Relaxed structures: HgInAsSe

In HgInAsSe, a fraction x of the As atoms was replaced by P. Every composition used one cell of 12 atoms with 3 of these sites, and the atoms and the lattice relaxed.

HgInAsSe (Cm), relaxed in r2SCAN (our DFT code):
{"group": "Cm", "cell": {"a": 7.509, "b": 4.335, "c": 7.555, "beta": 109.34}, "sites": [["As", "2a", 0.1212, 0, 0.3639], ["Hg", "2a", 0.0007, 0, 0.0019], ["In", "2a", 0.4931, 0, 0.4795], ["Se", "2a", 0.1163, 0.5, 0.8489]]}

HgInAsSe (Cm), relaxed in PBEsol (our DFT code):
{"group": "Cm", "cell": {"a": 7.472, "b": 4.314, "c": 7.499, "beta": 109.39}, "sites": [["As", "2a", 0.1209, 0, 0.3629], ["Hg", "2a", 0.4998, 0.5, 0.9992], ["In", "2a", 0.4933, 0, 0.4801], ["Se", "2a", 0.1174, 0.5, 0.852]]}

HgInAsSe (started in Cm), relaxed in N12 (VASP):
{"group": "R3m", "cell": {"a": 4.328, "c": 21.311}, "sites": [["As", "3a", 0, 0, 0.1215], ["Hg", "3a", 0, 0, 0.0002], ["In", "3a", 0, 0, 0.4932], ["Se", "3a", 0, 0, 0.6163]]}

HgInAsSe (Cm), relaxed in HSE06 (VASP):
{"group": "Cm", "cell": {"a": 7.513, "b": 4.337, "c": 7.524, "beta": 109.46}, "sites": [["As", "2a", 0.3782, 0.5, 0.6351], ["Hg", "2a", 0.4998, 0.5, 0.9986], ["In", "2a", 0.0069, 0.5, 0.5212], ["Se", "2a", 0.3837, 0, 0.151]]}

HgInAsSe (Cm), relaxed in HSEsol (our DFT code):
{"group": "Cm", "cell": {"a": 7.424, "b": 4.286, "c": 7.445, "beta": 109.41}, "sites": [["As", "2a", 0.1215, 0, 0.3641], ["Hg", "2a", 0.4998, 0.5, 0.0002], ["In", "2a", 0.4932, 0, 0.4792], ["Se", "2a", 0.1168, 0.5, 0.8506]]}

HgInAsSe (Cm), relaxed in LDA (SIESTA):
{"group": "Cm", "cell": {"a": 7.414, "b": 4.28, "c": 7.368, "beta": 109.6}, "sites": [["As", "2a", 0.3788, 0.5, 0.6371], ["Hg", "2a", 0.0019, 0, 0.0051], ["In", "2a", 0.0067, 0.5, 0.5205], ["Se", "2a", 0.3812, 0, 0.1431]]}

Hg3In3As2PSe3 (Cm), relaxed in PBEsol (our DFT code):
{"group": "Cm", "cell": {"a": 7.413, "b": 12.841, "c": 7.467, "beta": 109.31}, "sites": [["As", "4b", 0.213, 0.3329, 0.6377], ["Hg", "2a", 0.328, 0, 0.9869], ["Hg", "4b", 0.3341, 0.3335, 0.0022], ["In", "2a", 0.3471, 0.5, 0.5225], ["In", "4b", 0.338, 0.1627, 0.5223], ["P", "2a", 0.2117, 0, 0.6358], ["Se", "2a", 0.2137, 0.5, 0.1492], ["Se", "4b", 0.2176, 0.1649, 0.1493]]}

Hg3In3As2PSe3 (Cm), relaxed in N12 (VASP):
{"group": "Cm", "cell": {"a": 7.43, "b": 12.871, "c": 7.491, "beta": 109.3}, "sites": [["As", "4b", 0.2121, 0.3329, 0.6354], ["Hg", "2a", 0.3276, 0, 0.9865], ["Hg", "4b", 0.3337, 0.3337, 0.0001], ["In", "2a", 0.3482, 0.5, 0.5231], ["In", "4b", 0.3375, 0.1623, 0.5229], ["P", "2a", 0.2112, 0, 0.6345], ["Se", "2a", 0.2151, 0.5, 0.1521], ["Se", "4b", 0.2186, 0.1649, 0.1522]]}

Hg3In3As2PSe3 (Cm), relaxed in HSE06 (VASP):
{"group": "Cm", "cell": {"a": 7.445, "b": 12.891, "c": 7.51, "beta": 109.3}, "sites": [["As", "4b", 0.2122, 0.3329, 0.6362], ["Hg", "2a", 0.3278, 0, 0.9863], ["Hg", "4b", 0.3339, 0.3336, 0], ["In", "2a", 0.3469, 0.5, 0.5229], ["In", "4b", 0.338, 0.1629, 0.5227], ["P", "2a", 0.211, 0, 0.6345], ["Se", "2a", 0.2151, 0.5, 0.152], ["Se", "4b", 0.2185, 0.165, 0.152]]}

Hg3In3As2PSe3 (Cm), relaxed in HSEsol (our DFT code):
{"group": "Cm", "cell": {"a": 7.359, "b": 12.752, "c": 7.428, "beta": 109.25}, "sites": [["As", "4b", 0.2125, 0.3329, 0.6371], ["Hg", "2a", 0.3285, 0, 0.9871], ["Hg", "4b", 0.3341, 0.3335, 0.0015], ["In", "2a", 0.3466, 0.5, 0.5226], ["In", "4b", 0.3379, 0.1629, 0.5223], ["P", "2a", 0.2112, 0, 0.635], ["Se", "2a", 0.2144, 0.5, 0.1503], ["Se", "4b", 0.2179, 0.1649, 0.1504]]}

Hg3In3As2PSe3 (Cm), relaxed in LDA (SIESTA):
{"group": "Cm", "cell": {"a": 7.362, "b": 12.752, "c": 7.335, "beta": 109.53}, "sites": [["As", "4b", 0.2136, 0.3328, 0.6387], ["Hg", "2a", 0.3286, 0, 0.9875], ["Hg", "4b", 0.3356, 0.3333, 0.008], ["In", "2a", 0.3464, 0.5, 0.5236], ["In", "4b", 0.3391, 0.163, 0.5233], ["P", "2a", 0.2106, 0, 0.6329], ["Se", "2a", 0.211, 0.5, 0.1445], ["Se", "4b", 0.2163, 0.1645, 0.1445]]}

Hg3In3AsP2Se3 (Cm), relaxed in PBEsol (our DFT code):
{"group": "Cm", "cell": {"a": 7.355, "b": 12.74, "c": 7.436, "beta": 109.24}, "sites": [["As", "2a", 0.3801, 0.5, 0.6383], ["Hg", "2a", 0.0016, 0, 0.0036], ["Hg", "4b", 0.4955, 0.1669, 0.9884], ["In", "2a", 0.0023, 0.5, 0.5247], ["In", "4b", 0.0116, 0.1706, 0.5248], ["P", "4b", 0.3788, 0.1663, 0.6365], ["Se", "2a", 0.3861, 0, 0.1506], ["Se", "4b", 0.382, 0.3315, 0.1504]]}

Hg3In3AsP2Se3 (Cm), relaxed in HSE06 (VASP):
{"group": "Cm", "cell": {"a": 7.388, "b": 12.795, "c": 7.485, "beta": 109.22}, "sites": [["As", "2a", 0.1206, 0, 0.3627], ["Hg", "2a", 0.4984, 0.5, 0.9979], ["Hg", "4b", 0.0045, 0.333, 0.0123], ["In", "2a", 0.4977, 0, 0.4752], ["In", "4b", 0.4888, 0.3296, 0.4752], ["P", "4b", 0.1219, 0.3337, 0.365], ["Se", "2a", 0.1132, 0.5, 0.8471], ["Se", "4b", 0.117, 0.1684, 0.8473]]}

HgInPSe (started in R3m), relaxed in N12 (VASP):
{"group": "Cm", "cell": {"a": 7.3, "b": 4.214, "c": 7.417, "beta": 109.15}, "sites": [["Hg", "2a", 0.0038, 0, 0.0114], ["In", "2a", 0.4906, 0, 0.4721], ["P", "2a", 0.1216, 0, 0.3649], ["Se", "2a", 0.1153, 0.5, 0.8459]]}

HgInPSe (started in R3m), relaxed in HSEsol (our DFT code):
{"group": "Cm", "cell": {"a": 7.258, "b": 4.191, "c": 7.369, "beta": 109.15}, "sites": [["Hg", "2a", 0.497, 0.5, 0.9903], ["In", "2a", 0.0088, 0.5, 0.527], ["P", "2a", 0.3786, 0.5, 0.6364], ["Se", "2a", 0.3841, 0, 0.1521]]}
